Relaxed surfaces of N3Hf4Bi2 (P-3m1)

Miller indices refer to the conventional cell with roughly a = 3.3 Å, c = 16.4 Å. A slab's termination, or an adsorbate's site, needn't be the most stable one. Unless it was free, the lattice is the bulk crystal's, which may come from another functional.

A (0001) slab (2 Bi, 4 Hf and 3 N atoms), relaxed in r2SCAN:
9
Lattice="3.2657 0 0 -1.6329 2.8282 0 0 0 27.6714" pbc="T T F"
Bi 1.633 0.943 7.509
Hf 0 0 10.01
N 0 1.885 11.29
Hf 1.633 0.943 12.491
N 0 0 13.836
Hf 0 1.885 15.18
N 1.633 0.943 16.382
Hf 0 0 17.662
Bi 0 1.885 20.163

A (01-12) slab (24 Bi, 48 Hf and 36 N atoms), relaxed in r2SCAN:
108
Lattice="6.5315 0 0 0 17.6447 0 0 0 31.0737" pbc="T T F"
Bi 1.547 12.885 6.524
Bi 4.984 12.885 6.524
N 0 0.161 7.912
Hf 1.586 1.389 8.281
Hf 4.945 1.389 8.281
N 3.266 2.933 8.537
Bi 0 6.786 8.481
Bi 3.266 6.825 8.547
N 0 2.916 8.587
Hf 3.266 14.266 8.634
Hf 0 14.069 8.842
Hf 1.647 4.333 9.03
Hf 4.885 4.333 9.03
N 1.625 15.447 9.406
N 4.906 15.447 9.406
Hf 0 16.875 9.788
Hf 3.266 16.901 9.936
N 1.614 0.84 10.343
N 4.918 0.84 10.343
Bi 3.266 12.229 10.66
Hf 0 2.388 10.794
Hf 3.266 2.384 10.778
Bi 0 12.149 11.052
N 1.629 3.914 11.157
N 4.903 3.914 11.157
Bi 1.636 8.03 11.426
Bi 4.895 8.03 11.426
Hf 0 5.447 11.602
Hf 3.266 5.433 11.602
Hf 1.639 14.836 11.597
Hf 4.893 14.836 11.597
N 0 16.317 12.031
N 3.266 16.313 12.058
Hf 1.627 0.182 12.498
Hf 4.905 0.182 12.498
N 0 1.759 12.976
N 3.266 1.76 12.963
Hf 1.637 3.367 13.322
Hf 4.894 3.367 13.322
N 0 4.842 13.777
N 3.266 4.845 13.78
Bi 1.638 13.075 14.04
Bi 4.893 13.075 14.04
Hf 1.637 6.375 14.203
Hf 4.895 6.375 14.203
Bi 0 9.043 14.183
Bi 3.266 9.06 14.242
Hf 3.266 15.78 14.241
Hf 0 15.763 14.258
N 1.632 17.297 14.684
N 4.899 17.297 14.684
Hf 0 1.129 15.136
Hf 3.266 1.133 15.133
N 1.632 2.72 15.537
N 4.899 2.72 15.537
Hf 0 4.311 15.938
Hf 3.266 4.307 15.941
N 1.632 5.787 16.389
N 4.899 5.787 16.389
Hf 0 7.321 16.815
Hf 3.266 7.304 16.833
Bi 3.266 14.025 16.831
Bi 0 14.041 16.891
Hf 1.637 16.709 16.871
Hf 4.895 16.709 16.871
Bi 1.638 10.01 17.034
Bi 4.893 10.01 17.034
N 0 0.598 17.296
N 3.266 0.595 17.293
Hf 1.637 2.073 17.752
Hf 4.894 2.073 17.752
N 0 3.681 18.097
N 3.266 3.68 18.11
Hf 1.627 5.258 18.576
Hf 4.905 5.258 18.576
N 0 6.768 19.042
N 3.266 6.771 19.016
Hf 3.266 0.007 19.472
Hf 1.639 8.249 19.477
Hf 4.893 8.249 19.477
Hf 0 17.638 19.471
Bi 1.636 15.054 19.648
Bi 4.895 15.054 19.648
N 1.629 1.526 19.916
N 4.903 1.526 19.916
Bi 0 10.936 20.021
Hf 0 3.052 20.279
Hf 3.266 3.056 20.296
Bi 3.266 10.856 20.414
N 1.614 4.6 20.731
N 4.918 4.6 20.731
Hf 3.266 6.184 21.137
Hf 0 6.21 21.285
N 1.625 7.637 21.668
N 4.906 7.637 21.668
Hf 1.647 1.106 22.044
Hf 4.885 1.106 22.044
Hf 0 9.015 22.232
Hf 3.266 8.818 22.44
N 0 2.524 22.487
N 3.266 2.507 22.536
Bi 3.266 16.26 22.527
Bi 0 16.298 22.592
Hf 1.586 4.051 22.793
Hf 4.945 4.051 22.793
N 0 5.279 23.161
Bi 1.547 10.199 24.55
Bi 4.984 10.199 24.55

A (01-13) slab (10 Bi, 20 Hf and 15 N atoms), relaxed in r2SCAN with the first 17 atoms held:
45
Lattice="3.2657 0 0 -1.6329 18.7438 0 0 0 27.3486" pbc="T T F"
Hf 0 14.056 11.985
N 1.633 15.622 12.248
Bi 1.633 11.387 12.283
Hf 0 17.122 12.544
N 0 0 12.778
Hf 1.633 1.622 13.011
N 0 3.121 13.308
Bi 0 7.356 13.272
Hf 1.633 4.688 13.57
Hf 1.633 15.336 14.507
Bi 0 12.668 14.805
N 0 16.903 14.769
Hf 1.633 18.402 15.066
N 1.633 1.28 15.299
Hf 0 2.902 15.533
N 1.633 4.402 15.829
Bi 1.633 8.637 15.794
Bi 0 11.899 7.073
Hf 0 14.811 7.736
N 1.633 16.269 7.732
Bi 0 4.416 7.832
N 0 0.55 8.24
Hf 0 17.793 8.191
Hf 1.633 2.003 8.568
Hf 1.633 12.78 9.534
N 0 14.323 9.822
Hf 1.633 15.872 10.07
N 0 17.479 10.322
Hf 0 0.355 10.546
Bi 1.633 5.992 10.64
N 1.633 1.885 10.771
Hf 0 3.432 11.031
Hf 0 5.963 15.973
Hf 0 16.559 16.989
N 1.633 18.172 17.345
Bi 1.633 14.024 17.507
Hf 1.633 1.029 17.648
N 0 2.569 17.723
Hf 1.633 4.148 17.917
N 0 5.639 18.266
Hf 1.633 7.102 18.462
Hf 1.633 17.976 19.532
N 1.633 0.438 19.603
Bi 0 15.473 20.232
Bi 0 8.889 20.273

A (01-13) slab (20 Bi, 40 Hf and 30 N atoms), relaxed in r2SCAN with the first 36 atoms held:
90
Lattice="3.2657 0 0 0 37.4876 0 0 0 27.6093" pbc="T T F"
Hf 0 14.056 11.985
Hf 1.633 32.8 11.985
N 1.633 15.622 12.248
N 0 34.366 12.248
Bi 1.633 11.387 12.283
Bi 0 30.131 12.283
Hf 0 17.122 12.544
Hf 1.633 35.866 12.544
N 0 0 12.778
N 1.633 18.744 12.778
Hf 1.633 1.622 13.011
Hf 0 20.366 13.011
N 0 3.121 13.308
Bi 0 7.356 13.272
N 1.633 21.865 13.308
Bi 1.633 26.1 13.272
Hf 1.633 4.688 13.57
Hf 0 23.431 13.57
Hf 1.633 15.336 14.507
Hf 0 34.08 14.507
Bi 0 12.668 14.805
N 0 16.903 14.769
Bi 1.633 31.411 14.805
N 1.633 35.646 14.769
Hf 1.633 18.402 15.066
Hf 0 37.146 15.066
N 1.633 1.28 15.299
N 0 20.024 15.299
Hf 0 2.902 15.533
Hf 1.633 21.646 15.533
N 1.633 4.402 15.829
Bi 1.633 8.637 15.794
N 0 23.145 15.829
Bi 0 27.38 15.794
Hf 0 5.968 16.092
Hf 1.633 24.712 16.092
Bi 0 11.898 7.074
Hf 0 14.809 7.735
N 1.633 16.268 7.732
Bi 0 4.514 7.842
Bi 1.633 23.161 7.828
N 0 35.298 8.017
Hf 0 17.792 8.19
N 1.633 19.293 8.239
Bi 1.633 29.447 8.184
Hf 1.633 36.499 8.178
N 0 0.695 8.331
Hf 1.633 2.11 8.605
Hf 0 20.746 8.566
Hf 1.633 12.779 9.535
Hf 0 31.566 9.571
N 0 14.323 9.822
N 1.633 33.029 9.767
Hf 0 34.542 9.952
Hf 1.633 15.872 10.07
N 0 17.478 10.321
N 1.633 36.247 10.295
Hf 1.633 19.099 10.545
Hf 0 0.39 10.574
Bi 1.633 6.026 10.626
Bi 0 24.739 10.629
N 1.633 1.917 10.777
N 0 20.63 10.77
Hf 0 3.474 11.047
Hf 1.633 22.178 11.028
Hf 0 16.553 16.989
Hf 1.633 35.284 17.017
N 1.633 18.162 17.344
N 0 36.863 17.27
Hf 1.633 0.951 17.516
Bi 1.633 14.016 17.507
Bi 0 32.733 17.457
Hf 0 19.758 17.645
N 0 2.54 17.733
N 1.633 21.295 17.724
Hf 0 22.868 17.936
Hf 1.633 4.202 18.035
N 0 5.703 18.335
N 1.633 24.348 18.347
Hf 1.633 7.161 18.525
Hf 0 25.817 18.535
Hf 1.633 17.965 19.533
Hf 0 36.708 19.452
N 0 19.17 19.604
N 1.633 0.709 19.809
Hf 0 2.164 19.829
Bi 0 9.237 19.987
Bi 0 15.462 20.232
Bi 1.633 34.303 20.233
Bi 1.633 27.667 20.276
